Relaxed point defects in Gd3Ga5O12 (Ia-3d)

Each is one defect in a periodic cell, named by the atoms that it adds and removes. Nearby atoms may have rearranged, and its site needn't be the most stable one. Unless it was free, the lattice is the bulk crystal's, which may come from another functional.

One O vacancy (Ga20Gd12O47), relaxed in r2SCAN:
79
Lattice="6.1878 6.1878 -6.1878 6.1878 6.1878 6.1878 6.1878 -6.1878 6.1878" pbc="T T T"
O 7.441 3.77 -3.449
Ga 9.285 3.089 -3.062
Gd 7.746 6.183 -3.087
O 9.669 4.942 -2.44
O 5.829 5.523 -1.849
Gd 6.205 3.107 -1.544
O 3.755 3.464 -1.254
O 8.607 2.735 -1.233
O 9.948 8.925 -1.237
O 8.04 6.522 -0.665
O 11.711 4.334 -0.338
Ga 12.345 0.012 0.001
Gd 3.072 1.553 -0.01
Gd 9.289 4.576 0.004
Ga 6.197 6.191 0.008
Ga 12.362 6.188 0.029
Ga 9.278 7.718 0.005
Ga 9.016 1.397 0.126
O 5.519 1.851 0.35
O 6.846 4.339 0.368
O 11.708 10.522 0.361
O 1.837 -0.349 0.666
O 10.523 6.534 0.684
O 9.92 2.707 1.258
Ga 6.19 3.086 1.558
Gd 12.342 3.071 1.553
Ga 12.382 9.282 1.554
O 5.929 -0.595 1.839
O 12.034 0.666 1.86
O 12.729 5.516 1.857
O 9.6 -1.214 2.391
O 3.459 1.245 2.421
O 8.921 4.932 2.435
O 4.945 3.757 2.749
O 11.126 8.631 2.743
O 7.427 2.394 2.753
Ga 4.663 0.009 3.081
Ga 10.826 0.003 3.085
Ga 3.098 3.094 3.085
Ga 9.287 3.081 3.088
Ga 7.732 6.183 3.094
Gd 10.817 6.185 3.084
Ga 13.924 6.189 3.097
Gd 7.749 -0.007 3.219
O 7.434 -2.421 3.47
O 13.63 2.437 3.456
O 11.136 3.769 3.467
O 9.647 1.24 3.798
O 15.117 4.94 3.756
O 8.924 7.436 3.759
O 6.547 5.515 4.345
O 12.712 6.857 4.328
O 5.821 0.663 4.367
Gd 6.196 3.098 4.649
Ga 6.177 -3.101 4.654
Ga 12.4 3.124 4.652
O 8.615 3.443 4.946
O 8.034 -0.349 5.543
O 10.52 5.833 5.531
O 16.701 6.54 5.532
O 6.857 -4.343 5.836
O 11.74 1.876 5.847
O 13.081 4.395 5.848
Ga 9.295 -1.543 6.201
Gd 9.299 1.563 6.216
Ga 9.267 4.642 6.196
Gd 15.515 4.634 6.156
Ga 12.345 6.207 6.159
O 6.859 1.846 6.553
O 10.534 -0.34 6.858
O 8.616 -2.74 7.433
O 14.803 2.74 7.433
O 9.966 3.468 7.446
Gd 12.395 3.104 7.746
O 12.731 0.677 8.043
O 8.926 1.252 8.619
Gd 10.829 0.021 9.319
Ga 15.469 3.097 9.276
O 11.141 2.431 9.627
